Relaxed crystal structures

Tb4RuGa12 (Im-3m), relaxed in r2SCAN:
{"group": "Im-3m", "cell": {"a": 8.567}, "sites": [["Tb", "8c", 0.25, 0.25, 0.25], ["Ru", "2a", 0, 0, 0], ["Ga", "12d", 0.25, 0, 0.5], ["Ga", "12e", 0.2909, 0, 0]]}

Dy4TcGa12 (Im-3m), relaxed in r2SCAN:
{"group": "Im-3m", "cell": {"a": 8.564}, "sites": [["Dy", "8c", 0.25, 0.25, 0.25], ["Tc", "2a", 0, 0, 0], ["Ga", "12d", 0.25, 0, 0.5], ["Ga", "12e", 0.2922, 0, 0]]}

Tb4FeGa6Ge6 (Im-3m), relaxed in r2SCAN:
{"group": "Im-3m", "cell": {"a": 8.592}, "sites": [["Tb", "8c", 0.25, 0.25, 0.25], ["Fe", "2a", 0, 0, 0], ["Ga", "12d", 0.25, 0, 0.5], ["Ge", "12e", 0.2916, 0, 0]]}

Dy4CrGa12 (Im-3m), relaxed in r2SCAN:
{"group": "Im-3m", "cell": {"a": 8.586}, "sites": [["Dy", "8c", 0.25, 0.25, 0.25], ["Cr", "2a", 0, 0, 0], ["Ga", "12d", 0.25, 0, 0.5], ["Ga", "12e", 0.2991, 0, 0]]}

Tb4AgGa12 (Im-3m), relaxed in r2SCAN:
{"group": "Im-3m", "cell": {"a": 8.638}, "sites": [["Tb", "8c", 0.25, 0.25, 0.25], ["Ag", "2a", 0, 0, 0], ["Ga", "12d", 0.25, 0, 0.5], ["Ga", "12e", 0.3064, 0, 0]]}

Y4CoGa12 (Im-3m), relaxed in r2SCAN:
{"group": "Im-3m", "cell": {"a": 8.515}, "sites": [["Y", "8c", 0.25, 0.25, 0.25], ["Co", "2a", 0, 0, 0], ["Ga", "12d", 0.25, 0, 0.5], ["Ga", "12e", 0.2837, 0, 0]]}

Dy4NiGa12 (Im-3m), relaxed in r2SCAN:
{"group": "Im-3m", "cell": {"a": 8.499}, "sites": [["Dy", "8c", 0.25, 0.25, 0.25], ["Ni", "2a", 0, 0, 0], ["Ga", "12d", 0.25, 0, 0.5], ["Ga", "12e", 0.2879, 0, 0]]}

Ho4RhGa12 (Im-3m), relaxed in r2SCAN:
{"group": "Im-3m", "cell": {"a": 8.513}, "sites": [["Ho", "8c", 0.25, 0.25, 0.25], ["Rh", "2a", 0, 0, 0], ["Ga", "12d", 0.25, 0, 0.5], ["Ga", "12e", 0.2925, 0, 0]]}
